Relaxed structures: Pm-3m KTaO3(100) on Cmc21 SrBi2Ta2O9(100)

2 cells of KTaO3(100) on 1 of SrBi2Ta2O9(100), with [01-1] along [001]; the film is strained by −1.8% and −2.0% in the plane and +0.9% along its normal. The learned potential PET-MAD placed the film on the substrate, for up to three pairs of terminations. DFT then relaxed up to 6 Å on each side of the interface, with the rest of the substrate held and the rest of the film rigid, and the same atoms of each slab alone.

The interface (8 Bi, 10 K, 66 O, 4 Sr and 18 Ta atoms), relaxed in r2SCAN+rVV10:
106
Lattice="5.518 0 0 0 5.5331 0 0 0 60.48" pbc="T T F"
O 1.394 0.342 6.671
O 4.155 5.213 6.671
Bi 5.297 0.95 7.78
Bi 2.537 4.596 7.769
O 2.872 0.779 9.081
O 0.115 4.758 9.082
O 4.294 2.709 10.821
O 1.533 2.82 10.827
Ta 2.834 1.353 10.883
Ta 0.074 4.178 10.881
O 1.445 0.042 11.341
O 4.205 5.49 11.342
Sr 0.034 1.392 12.959
O 2.891 1.611 12.959
O 0.132 3.922 12.959
Sr 2.792 4.141 12.959
O 1.41 0.084 14.671
O 4.169 5.449 14.671
Ta 2.833 1.373 15.06
O 4.364 2.648 15.06
O 1.605 2.885 15.06
Ta 0.073 4.16 15.06
O 2.911 1.032 16.909
O 0.152 4.501 16.909
Bi 5.305 1.216 17.903
Bi 2.546 4.317 17.903
O 4.055 2.712 19.115
O 1.296 2.821 19.115
O 1.296 0.055 19.18
O 4.055 5.478 19.18
Bi 2.546 1.55 20.391
Bi 5.305 3.983 20.391
O 0.152 1.734 21.386
O 2.911 3.799 21.386
O 1.605 0.118 23.235
Ta 0.073 1.393 23.234
Ta 2.833 4.14 23.234
O 4.364 5.415 23.235
O 4.169 2.682 23.623
O 1.41 2.851 23.623
O 0.132 1.156 25.336
Sr 2.792 1.375 25.336
Sr 0.034 4.158 25.336
O 2.891 4.378 25.336
O 4.22 2.736 26.974
O 1.433 2.806 26.986
Ta 0.076 1.404 27.423
Ta 2.834 4.12 27.419
O 1.506 0.038 27.463
O 4.279 5.496 27.451
O 2.901 3.596 29.203
O 0.091 1.921 29.274
Bi 5.489 3.939 30.039
Bi 2.74 2.145 31.027
O 1.375 3.576 31.526
O 4.261 3.389 31.602
K 2.807 4.637 33.302
O 2.743 1.768 33.36
Ta 2.765 1.812 35.188
O 1.374 0.38 35.343
O 4.169 0.388 35.333
O 1.375 3.22 35.334
O 4.159 3.222 35.326
Ta 0.009 4.568 35.598
K 0.009 1.8 37.402
O 0.006 4.565 37.445
K 2.768 4.572 37.422
O 2.766 1.802 37.467
O 1.387 0.419 39.458
O 4.146 0.419 39.458
Ta 2.766 1.802 39.458
O 1.387 3.185 39.458
O 4.146 3.185 39.458
Ta 0.007 4.568 39.458
K 0.007 1.802 41.467
O 2.766 1.802 41.467
O 0.007 4.568 41.467
K 2.766 4.568 41.467
O 1.387 0.419 43.476
O 4.146 0.419 43.476
Ta 2.766 1.802 43.476
O 1.387 3.185 43.476
O 4.146 3.185 43.476
Ta 0.007 4.568 43.476
K 0.007 1.802 45.485
O 2.766 1.802 45.485
O 0.007 4.568 45.485
K 2.766 4.568 45.485
O 1.387 0.419 47.494
O 4.146 0.419 47.494
Ta 2.766 1.802 47.494
O 1.387 3.185 47.494
O 4.146 3.185 47.494
Ta 0.007 4.568 47.494
K 0.009 1.803 49.542
O 2.77 1.801 49.522
O 0.007 4.568 49.461
K 2.768 4.569 49.562
Ta 2.767 1.801 51.368
O 1.405 0.463 51.682
O 4.128 0.463 51.688
O 1.405 3.135 51.681
O 4.131 3.133 51.686
Ta 0.007 4.568 51.855
O 0.011 4.567 53.64
K 0.006 1.801 53.811

The strained slab of Pm-3m KTaO3(100) alone (10 K, 30 O and 10 Ta atoms), relaxed in r2SCAN+rVV10:
50
Lattice="5.518 0 0 0 5.5331 0 0 0 34.56" pbc="T T F"
K 2.767 4.573 6.994
O 2.77 1.806 7.122
Ta 2.768 1.806 8.908
O 1.373 0.371 9.063
O 4.168 0.376 9.066
O 1.367 3.234 9.064
O 4.163 3.239 9.066
Ta 0.009 4.572 9.394
K 0.008 1.806 11.197
O 0.009 4.573 11.235
K 2.768 4.573 11.217
O 2.767 1.806 11.281
O 1.388 0.423 13.26
O 4.147 0.423 13.26
Ta 2.768 1.806 13.26
O 1.388 3.189 13.26
O 4.147 3.189 13.26
Ta 0.009 4.573 13.26
K 0.009 1.806 15.269
O 2.768 1.806 15.269
O 0.009 4.573 15.269
K 2.768 4.573 15.269
O 1.388 0.423 17.278
O 4.147 0.423 17.278
Ta 2.768 1.806 17.278
O 1.388 3.189 17.278
O 4.147 3.189 17.278
Ta 0.009 4.573 17.278
K 0.009 1.806 19.287
O 2.768 1.806 19.287
O 0.009 4.573 19.287
K 2.768 4.573 19.287
O 1.388 0.423 21.296
O 4.147 0.423 21.296
Ta 2.768 1.806 21.296
O 1.388 3.189 21.296
O 4.147 3.189 21.296
Ta 0.009 4.573 21.296
K 0.011 1.808 23.344
O 2.771 1.805 23.324
O 0.008 4.573 23.263
K 2.769 4.573 23.364
Ta 2.768 1.805 25.17
O 1.406 0.467 25.484
O 4.129 0.467 25.49
O 1.406 3.139 25.482
O 4.133 3.137 25.488
Ta 0.008 4.572 25.657
O 0.012 4.571 27.442
K 0.008 1.805 27.613
